Relaxed structures: In0.75Ga0.25As0.9375Sb0.0625/GaAs0.8125Sb0.1875 on InP(001)

Each layer is strained to the substrate's lattice, and an alloy is one quasirandom cell.

Bulk In0.75Ga0.25As0.9375Sb0.0625, strained in its (001) plane (15 As, 4 Ga, 12 In and 1 Sb atoms), relaxed in r2SCAN+rVV10:
32
Lattice="8.3226 0 0 0 8.3226 0 0 0 12.2642" pbc="T T T"
In 8.305 0.031 0.74
In 8.309 4.142 0.729
In 4.178 0.118 0.834
Ga 4.182 4.063 0.801
As 2.164 4.124 2.205
As 6.164 4.139 2.23
As 2.055 0.015 2.359
As 6.267 0.008 2.385
In 2.084 2.13 3.879
In 6.236 2.133 3.883
In 2.098 6.174 3.864
In 6.224 6.177 3.867
As 8.321 2.186 5.428
As 4.161 2.173 5.457
As 4.173 6.141 5.483
As 8.31 6.128 5.457
In 4.182 0.012 6.928
In 8.296 0.026 6.9
Ga 4.178 4.14 6.918
Ga 8.305 4.125 6.898
As 2.069 4.134 8.237
As 6.252 4.057 8.328
As 2.073 0.023 8.43
As 6.242 0.123 8.522
In 2.015 6.185 9.848
In 2.104 2.139 9.945
Ga 6.232 2.142 9.939
In 6.302 6.199 9.853
As 8.229 2.097 11.378
As 4.262 2.187 11.473
As 0 6.242 11.472
Sb 4.156 6.159 11.559

A superlattice of the two layers (43 As, 29 Ga, 19 In and 5 Sb atoms), relaxed in r2SCAN:
96
Lattice="8.3226 0 0 0 8.3226 0 0 0 35.2026" pbc="T T T"
In 0.005 4.161 0.731
Ga 4.156 4.083 0.764
In 0.004 8.321 0.791
In 4.155 0.089 0.851
As 6.151 4.142 2.193
As 2.171 4.153 2.215
As 6.257 0 2.385
As 2.064 8.314 2.406
In 2.088 2.139 3.873
In 6.231 2.14 3.864
In 2.104 6.166 3.908
In 6.219 6.165 3.859
As 8.316 2.19 5.415
As 4.165 2.175 5.451
As 4.187 6.137 5.5
As 8.298 6.125 5.462
In 4.185 0.016 6.931
In 8.294 0.03 6.896
Ga 4.182 4.132 6.921
Ga 8.304 4.12 6.897
As 2.069 4.131 8.231
As 6.255 4.055 8.325
As 2.071 0.022 8.431
As 6.245 0.122 8.526
In 2.019 6.177 9.847
In 2.103 2.143 9.945
Ga 6.235 2.148 9.933
In 6.3 6.193 9.854
As 8.227 2.114 11.375
As 4.266 2.201 11.464
As 0.001 6.225 11.47
Sb 4.158 6.14 11.562
In 8.302 0.033 12.971
In 8.306 4.14 13.021
In 4.184 0.121 13.061
Ga 4.191 4.053 13.09
As 2.169 4.11 14.496
As 6.165 4.134 14.543
As 2.058 0.031 14.564
As 6.267 0.013 14.61
In 2.103 6.215 16.08
In 6.222 6.218 16.132
In 2.089 2.091 16.151
In 6.234 2.093 16.165
As 0.005 2.095 17.71
As 0.014 6.222 17.689
As 4.148 6.241 17.725
As 4.157 2.078 17.75
Ga 0.004 0.009 19.033
Ga 0.005 4.15 19.064
Ga 4.157 4.165 19.086
Ga 4.157 8.316 19.084
As 2.063 0.009 20.429
As 6.259 0.007 20.421
As 2.069 4.15 20.44
As 6.254 4.152 20.432
Ga 2.079 2.079 21.826
Ga 6.243 2.079 21.821
Ga 1.998 6.243 21.765
Ga 6.324 6.243 21.761
As 4.162 2.079 23.226
As 8.321 2.08 23.18
Sb 4.162 6.245 23.233
As 8.321 6.243 23.186
Ga 8.322 0.008 24.547
Ga 8.322 4.154 24.546
Ga 4.162 0.092 24.689
Ga 4.162 4.07 24.685
As 2.026 0.018 25.98
As 6.296 0.018 25.981
As 2.025 4.144 25.98
As 6.297 4.145 25.981
Ga 1.979 6.244 27.338
Ga 6.342 6.244 27.338
Ga 1.963 2.081 27.357
Ga 6.359 2.081 27.357
Sb 4.161 2.083 28.798
As 8.322 2.078 28.818
Sb 4.161 6.243 28.801
As 8.321 6.247 28.814
Ga 8.321 0.017 30.207
Ga 8.321 4.147 30.187
Ga 4.161 0.003 30.353
Ga 4.161 4.161 30.356
As 2.05 0.017 31.645
As 6.271 0.017 31.648
As 2.032 4.149 31.629
As 6.289 4.149 31.632
Ga 2.068 2.091 33.041
Ga 6.252 2.091 33.047
Ga 1.986 6.238 32.963
Ga 6.334 6.238 32.967
As 0.002 2.065 34.391
As 4.156 2.155 34.432
Sb 4.158 6.183 34.426
As 0.001 6.257 34.381
